Relaxed surfaces of Zr3AlC (Cmcm)

Miller indices refer to the conventional cell with roughly a = 3.4 Å, b = 11.7 Å, c = 9.2 Å. A slab's termination, or an adsorbate's site, needn't be the most stable one. Unless it was free, the lattice is the bulk crystal's, which may come from another functional.

A (011) slab with OH added as an adsorbate (8 Al, 8 C, 1 H, 1 O and 24 Zr atoms), relaxed in RPBE with the first 20 atoms held:
42
Lattice="6.8449 0 0 0 14.938 0 0 0 21.6283" pbc="T T F"
Zr 0 13.862 6.439
Zr 3.422 13.862 6.439
Zr 1.711 11.207 6.64
Zr 5.134 11.207 6.64
Zr 0 3.206 7.139
Zr 3.422 3.206 7.139
C 1.711 4.599 7.605
C 5.134 4.599 7.605
Al 1.711 0.875 7.723
Al 5.134 0.875 7.723
C 0 12.09 7.817
C 3.422 12.09 7.817
Al 1.711 8.446 7.859
Al 5.134 8.446 7.859
Zr 0 6.03 8.309
Zr 3.422 6.03 8.309
Zr 1.711 13.061 9.044
Zr 5.134 13.061 9.044
Zr 0 10.312 9.341
Zr 3.422 10.312 9.341
Zr 1.713 3.587 9.803
Zr 5.132 3.587 9.803
Zr 3.422 0.827 10.089
Zr 0 0.857 10.103
Zr 1.712 7.854 10.806
Zr 5.133 7.854 10.806
Al 0 5.449 11.244
C 1.719 1.812 11.338
C 5.125 1.812 11.338
Al 3.422 5.45 11.252
Al 0 13.013 11.407
Al 3.422 13.006 11.393
C 0 9.284 11.521
C 3.422 9.282 11.519
Zr 1.712 10.678 11.984
Zr 5.133 10.678 11.984
Zr 3.422 2.684 12.512
Zr 0 2.723 12.637
Zr 1.724 0.013 12.678
Zr 5.121 0.013 12.678
O 0 3.666 14.378
H 0 4.208 15.174

A (010) slab with H added as an adsorbate (8 Al, 8 C, 1 H and 24 Zr atoms), relaxed in RPBE with the first 22 atoms held:
41
Lattice="6.8449 0 0 0 9.2124 0 0 0 26.7235" pbc="T T F"
Al 0 2.303 6.44
Al 3.422 2.303 6.44
Zr 0 5.077 7.745
Zr 3.422 5.077 7.745
Zr 0 8.742 7.745
Zr 3.422 8.742 7.745
Zr 1.711 2.303 8.713
Zr 5.134 2.303 8.713
C 1.711 4.643 9.139
C 5.134 4.643 9.139
C 1.711 9.175 9.139
C 5.134 9.175 9.139
Zr 1.711 6.909 9.784
Zr 5.134 6.909 9.784
Zr 0 0.365 10.667
Zr 3.422 0.365 10.667
Zr 0 4.241 10.667
Zr 3.422 4.241 10.667
Al 1.711 2.303 12.064
Al 5.134 2.303 12.064
Al 0 6.909 12.159
Al 3.422 6.909 12.159
Zr 1.712 4.976 13.56
Zr 5.134 4.981 13.591
Zr 1.712 8.843 13.56
Zr 5.134 8.838 13.591
Zr 0.02 2.303 14.428
Zr 3.403 2.303 14.426
C 3.43 0.042 15.097
C 6.837 0.041 15.097
C 3.43 4.564 15.097
C 6.837 4.566 15.097
Zr 0.019 6.909 15.546
Zr 3.404 6.909 15.542
Zr 1.71 0.461 16.474
Zr 5.134 0.591 16.525
Zr 5.134 4.015 16.525
Zr 1.71 4.145 16.474
H 5.101 2.303 17.745
Al 1.718 6.909 17.811
Al 5.131 6.909 17.784

A (010) slab with N added as an adsorbate (8 Al, 8 C, 1 N and 24 Zr atoms), relaxed in RPBE with the first 22 atoms held:
41
Lattice="6.8449 0 0 0 9.2124 0 0 0 26.7235" pbc="T T F"
Al 0 2.303 6.44
Al 3.422 2.303 6.44
Zr 0 5.077 7.745
Zr 3.422 5.077 7.745
Zr 0 8.742 7.745
Zr 3.422 8.742 7.745
Zr 1.711 2.303 8.713
Zr 5.134 2.303 8.713
C 1.711 4.643 9.139
C 5.134 4.643 9.139
C 1.711 9.175 9.139
C 5.134 9.175 9.139
Zr 1.711 6.909 9.784
Zr 5.134 6.909 9.784
Zr 0 0.365 10.667
Zr 3.422 0.365 10.667
Zr 0 4.241 10.667
Zr 3.422 4.241 10.667
Al 1.711 2.303 12.064
Al 5.134 2.303 12.064
Al 0 6.909 12.159
Al 3.422 6.909 12.159
Zr 1.689 4.977 13.578
Zr 5.156 4.977 13.578
Zr 1.689 8.842 13.578
Zr 5.156 8.842 13.579
Zr 3.422 2.303 14.396
Zr 0 2.303 14.46
C 3.422 4.616 15.034
C 3.422 9.203 15.034
C 0 0.046 15.143
C 0 4.561 15.143
Zr 3.423 6.909 15.556
Zr 6.844 6.909 15.607
Zr 1.822 0.619 16.498
Zr 5.021 0.623 16.5
Zr 1.823 3.986 16.498
Zr 5.021 3.985 16.501
N 3.421 2.304 16.849
Al 1.752 6.908 17.803
Al 5.092 6.912 17.8

A (010) slab with N added as an adsorbate (8 Al, 8 C, 1 N and 24 Zr atoms), relaxed in RPBE with the first 22 atoms held:
41
Lattice="6.8449 0 0 0 9.2124 0 0 0 26.7235" pbc="T T F"
Al 0 2.303 6.44
Al 3.422 2.303 6.44
Zr 0 5.077 7.745
Zr 3.422 5.077 7.745
Zr 0 8.742 7.745
Zr 3.422 8.742 7.745
Zr 1.711 2.303 8.713
Zr 5.134 2.303 8.713
C 1.711 4.643 9.139
C 5.134 4.643 9.139
C 1.711 9.175 9.139
C 5.134 9.175 9.139
Zr 1.711 6.909 9.784
Zr 5.134 6.909 9.784
Zr 0 0.365 10.667
Zr 3.422 0.365 10.667
Zr 0 4.241 10.667
Zr 3.422 4.241 10.667
Al 1.711 2.303 12.064
Al 5.134 2.303 12.064
Al 0 6.909 12.159
Al 3.422 6.909 12.159
Zr 1.712 4.944 13.5
Zr 5.134 4.917 13.506
Zr 1.712 8.874 13.5
Zr 5.134 8.901 13.506
Zr 0.085 2.303 14.673
Zr 3.336 2.303 14.674
C 0.004 0.013 15.061
C 3.419 0.011 15.062
C 0.004 4.593 15.061
C 3.419 4.595 15.062
Zr 3.428 6.909 15.293
Zr 6.839 6.909 15.288
N 1.715 2.303 16.279
Zr 1.711 0.235 16.541
Zr 5.136 0.151 16.534
Zr 1.711 4.372 16.541
Zr 5.136 4.456 16.534
Al 3.878 6.909 18.06
Al 6.445 6.909 18.059

A (010) slab with Cl added as an adsorbate (8 Al, 8 C, 1 Cl and 24 Zr atoms), relaxed in RPBE with the first 22 atoms held:
41
Lattice="6.8449 0 0 0 9.2124 0 0 0 26.7235" pbc="T T F"
Al 0 2.303 6.44
Al 3.422 2.303 6.44
Zr 0 5.077 7.745
Zr 3.422 5.077 7.745
Zr 0 8.742 7.745
Zr 3.422 8.742 7.745
Zr 1.711 2.303 8.713
Zr 5.134 2.303 8.713
C 1.711 4.643 9.139
C 5.134 4.643 9.139
C 1.711 9.175 9.139
C 5.134 9.175 9.139
Zr 1.711 6.909 9.784
Zr 5.134 6.909 9.784
Zr 0 0.365 10.667
Zr 3.422 0.365 10.667
Zr 0 4.241 10.667
Zr 3.422 4.241 10.667
Al 1.711 2.303 12.064
Al 5.134 2.303 12.064
Al 0 6.909 12.159
Al 3.422 6.909 12.159
Zr 1.706 4.983 13.577
Zr 5.139 4.983 13.577
Zr 1.706 8.836 13.577
Zr 5.139 8.836 13.577
Zr 3.422 2.303 14.353
Zr 0 2.303 14.463
C 0 0.032 15.106
C 3.423 0.068 15.096
C 3.422 4.538 15.096
C 0 4.574 15.106
Zr 3.423 6.909 15.527
Zr 0 6.909 15.572
Zr 1.713 0.495 16.501
Zr 5.132 0.496 16.501
Zr 1.713 4.111 16.501
Zr 5.132 4.111 16.501
Al 1.759 6.908 17.792
Al 5.087 6.91 17.792
Cl 3.421 2.305 18.033

A (010) slab with Cl added as an adsorbate (8 Al, 8 C, 1 Cl and 24 Zr atoms), relaxed in RPBE with the first 22 atoms held:
41
Lattice="6.8449 0 0 0 9.2124 0 0 0 26.7235" pbc="T T F"
Al 0 2.303 6.44
Al 3.422 2.303 6.44
Zr 0 5.077 7.745
Zr 3.422 5.077 7.745
Zr 0 8.742 7.745
Zr 3.422 8.742 7.745
Zr 1.711 2.303 8.713
Zr 5.134 2.303 8.713
C 1.711 4.643 9.139
C 5.134 4.643 9.139
C 1.711 9.175 9.139
C 5.134 9.175 9.139
Zr 1.711 6.909 9.784
Zr 5.134 6.909 9.784
Zr 0 0.365 10.667
Zr 3.422 0.365 10.667
Zr 0 4.241 10.667
Zr 3.422 4.241 10.667
Al 1.711 2.303 12.064
Al 5.134 2.303 12.064
Al 0 6.909 12.159
Al 3.422 6.909 12.159
Zr 1.711 4.984 13.588
Zr 5.133 4.981 13.559
Zr 1.711 8.835 13.588
Zr 5.133 8.837 13.559
Zr 0.002 2.303 14.424
Zr 3.42 2.303 14.427
C 0.005 0.039 15.1
C 3.417 0.037 15.098
C 0.005 4.567 15.1
C 3.417 4.57 15.098
Zr 3.431 6.909 15.551
Zr 6.835 6.909 15.554
Zr 1.711 0.549 16.531
Zr 5.132 0.456 16.471
Zr 1.711 4.057 16.531
Zr 5.132 4.15 16.471
Al 1.712 6.909 17.779
Al 5.131 6.909 17.801
Cl 1.643 2.303 18.551

A (010) slab with H added as an adsorbate (8 Al, 8 C, 1 H and 24 Zr atoms), relaxed in r2SCAN with the first 22 atoms held:
41
Lattice="6.8181 0 0 0 9.1504 0 0 0 26.6496" pbc="T T F"
Al 0 2.288 6.459
Al 3.409 2.288 6.459
Zr 0 5.047 7.74
Zr 3.409 5.047 7.74
Zr 0 8.678 7.74
Zr 3.409 8.678 7.74
Zr 1.705 2.288 8.704
Zr 5.114 2.288 8.704
C 1.705 4.614 9.12
C 5.114 4.614 9.12
C 1.705 9.112 9.12
C 5.114 9.112 9.12
Zr 1.705 6.863 9.779
Zr 5.114 6.863 9.779
Zr 0 0.363 10.651
Zr 3.409 0.363 10.651
Zr 0 4.212 10.651
Zr 3.409 4.212 10.651
Al 1.705 2.288 12.018
Al 5.114 2.288 12.018
Al 0 6.863 12.131
Al 3.409 6.863 12.131
Zr 1.701 4.943 13.507
Zr 5.116 4.943 13.507
Zr 1.702 8.783 13.507
Zr 5.116 8.784 13.507
Zr 0 2.288 14.38
Zr 3.409 2.288 14.375
C 0 0.029 15.025
C 3.409 0.039 15.038
C 0 4.547 15.026
C 3.409 4.537 15.038
Zr 3.409 6.863 15.448
Zr 6.817 6.863 15.501
Zr 1.706 0.485 16.407
Zr 5.111 0.487 16.406
Zr 1.706 4.091 16.407
Zr 5.111 4.09 16.407
H 0.002 2.283 16.685
Al 1.755 6.863 17.709
Al 5.064 6.863 17.709

A (010) slab with H added as an adsorbate (8 Al, 8 C, 1 H and 24 Zr atoms), relaxed in r2SCAN with the first 22 atoms held:
41
Lattice="6.8181 0 0 0 9.1504 0 0 0 26.6496" pbc="T T F"
Al 0 2.288 6.459
Al 3.409 2.288 6.459
Zr 0 5.047 7.74
Zr 3.409 5.047 7.74
Zr 0 8.678 7.74
Zr 3.409 8.678 7.74
Zr 1.705 2.288 8.704
Zr 5.114 2.288 8.704
C 1.705 4.614 9.12
C 5.114 4.614 9.12
C 1.705 9.112 9.12
C 5.114 9.112 9.12
Zr 1.705 6.863 9.779
Zr 5.114 6.863 9.779
Zr 0 0.363 10.651
Zr 3.409 0.363 10.651
Zr 0 4.212 10.651
Zr 3.409 4.212 10.651
Al 1.705 2.288 12.018
Al 5.114 2.288 12.018
Al 0 6.863 12.131
Al 3.409 6.863 12.131
Zr 1.705 4.942 13.501
Zr 5.113 4.947 13.534
Zr 1.705 8.784 13.501
Zr 5.113 8.779 13.534
Zr 0.021 2.288 14.359
Zr 3.388 2.288 14.358
C 3.418 0.043 15.042
C 6.809 0.042 15.041
C 3.418 4.533 15.042
C 6.809 4.534 15.041
Zr 0.022 6.863 15.478
Zr 3.388 6.863 15.483
Zr 1.703 0.464 16.403
Zr 1.703 4.112 16.403
Zr 5.114 0.592 16.456
Zr 5.114 3.983 16.456
H 5.082 2.288 17.675
Al 1.699 6.863 17.719
Al 5.122 6.863 17.689

A (010) slab with H added as an adsorbate (8 Al, 8 C, 1 H and 24 Zr atoms), relaxed in r2SCAN with the first 22 atoms held:
41
Lattice="6.8181 0 0 0 9.1504 0 0 0 26.6496" pbc="T T F"
Al 0 2.288 6.459
Al 3.409 2.288 6.459
Zr 0 5.047 7.74
Zr 3.409 5.047 7.74
Zr 0 8.678 7.74
Zr 3.409 8.678 7.74
Zr 1.705 2.288 8.704
Zr 5.114 2.288 8.704
C 1.705 4.614 9.12
C 5.114 4.614 9.12
C 1.705 9.112 9.12
C 5.114 9.112 9.12
Zr 1.705 6.863 9.779
Zr 5.114 6.863 9.779
Zr 0 0.363 10.651
Zr 3.409 0.363 10.651
Zr 0 4.212 10.651
Zr 3.409 4.212 10.651
Al 1.705 2.288 12.018
Al 5.114 2.288 12.018
Al 0 6.863 12.131
Al 3.409 6.863 12.131
Zr 1.704 4.937 13.499
Zr 5.114 4.942 13.506
Zr 1.704 8.788 13.499
Zr 5.114 8.784 13.506
Zr 3.411 2.288 14.376
Zr 6.816 2.288 14.376
C 3.411 0.037 15.032
C 6.815 0.037 15.033
C 3.411 4.538 15.032
C 6.815 4.538 15.033
Zr 0.062 6.863 15.481
Zr 3.346 6.863 15.476
Zr 1.705 0.473 16.411
Zr 5.113 0.451 16.415
Zr 1.705 4.103 16.411
Zr 5.113 4.124 16.415
Al 5.107 6.863 17.636
Al 1.728 6.863 17.878
H 1.722 6.863 19.479

A (010) slab with N added as an adsorbate (8 Al, 8 C, 1 N and 24 Zr atoms), relaxed in r2SCAN with the first 22 atoms held:
41
Lattice="6.8181 0 0 0 9.1504 0 0 0 26.6496" pbc="T T F"
Al 0 2.288 6.459
Al 3.409 2.288 6.459
Zr 0 5.047 7.74
Zr 3.409 5.047 7.74
Zr 0 8.678 7.74
Zr 3.409 8.678 7.74
Zr 1.705 2.288 8.704
Zr 5.114 2.288 8.704
C 1.705 4.614 9.12
C 5.114 4.614 9.12
C 1.705 9.112 9.12
C 5.114 9.112 9.12
Zr 1.705 6.863 9.779
Zr 5.114 6.863 9.779
Zr 0 0.363 10.651
Zr 3.409 0.363 10.651
Zr 0 4.212 10.651
Zr 3.409 4.212 10.651
Al 1.705 2.288 12.018
Al 5.114 2.288 12.018
Al 0 6.863 12.131
Al 3.409 6.863 12.131
Zr 1.726 4.94 13.519
Zr 5.093 4.94 13.519
Zr 1.726 8.786 13.519
Zr 5.093 8.786 13.519
Zr 0 2.288 14.331
Zr 3.409 2.288 14.389
C 0 4.588 14.979
C 0 9.137 14.979
C 3.409 0.044 15.082
C 3.409 4.531 15.082
Zr 0 6.863 15.488
Zr 3.409 6.863 15.54
Zr 1.597 0.619 16.429
Zr 5.221 0.619 16.429
Zr 1.597 3.956 16.429
Zr 5.221 3.956 16.429
N 0 2.288 16.763
Al 1.659 6.863 17.704
Al 5.16 6.863 17.704

A (011) slab (6 Al, 6 C and 18 Zr atoms), relaxed in r2SCAN:
30
Lattice="3.409 0 0 0 14.8309 0 0 0 25.1697" pbc="T T F"
Zr 0 13.826 7.718
Zr 1.705 11.19 7.865
Zr 0 3.133 8.443
C 1.705 4.521 8.878
Al 1.705 0.862 9.049
Al 1.705 8.396 8.977
C 0 12.044 9.056
Zr 0 5.969 9.502
Zr 1.705 12.959 10.318
Zr 0 10.233 10.523
Zr 1.705 3.568 11.083
Zr 0 0.808 11.385
Zr 1.705 7.784 11.896
Al 0 5.469 12.472
C 1.705 1.77 12.585
C 0 9.185 12.585
Al 0 12.901 12.697
Zr 1.705 10.586 13.274
Zr 0 2.732 13.785
Zr 1.705 14.802 14.087
Zr 0 8.137 14.646
Zr 1.705 5.411 14.852
Zr 0 12.401 15.668
Al 1.705 2.678 16.12
C 0 6.326 16.114
Al 1.705 9.974 16.193
C 1.705 13.849 16.291
Zr 0 0.406 16.727
Zr 1.705 7.181 17.305
Zr 0 4.544 17.452
